Relaxed crystal structures

Ni2TeBr2 (R3m), relaxed in r2SCAN:
{"group": "R3m", "cell": {"a": 3.78, "c": 27.939}, "sites": [["Te", "3a", 0, 0, 0], ["Ni", "3a", 0, 0, 0.7222], ["Ni", "3a", 0, 0, 0.6112], ["Br", "3a", 0, 0, 0.4375], ["Br", "3a", 0, 0, 0.2292]]}

CoNiAs (F-43m), relaxed in r2SCAN:
{"group": "F-43m", "cell": {"a": 5.401}, "sites": [["As", "4a", 0, 0, 0], ["Co", "4c", 0.25, 0.25, 0.25], ["Ni", "4d", 0.75, 0.75, 0.75]]}

Co2NiGe (Cmcm), relaxed in r2SCAN:
{"group": "Cmcm", "cell": {"a": 4.91, "b": 8.998, "c": 4.103}, "sites": [["Ge", "4c", 0, 0.3219, 0.25], ["Ni", "4c", 0, 0.8293, 0.25], ["Co", "8g", 0.2548, 0.0745, 0.25]]}

Li2Ni7 (P-31m), relaxed in r2SCAN:
{"group": "P-31m", "cell": {"a": 4.25, "c": 6.112}, "sites": [["Ni", "1a", 0, 0, 0], ["Li", "2c", "1/3", "2/3", 0], ["Ni", "6k", 0.3278, 0, 0.3355]]}
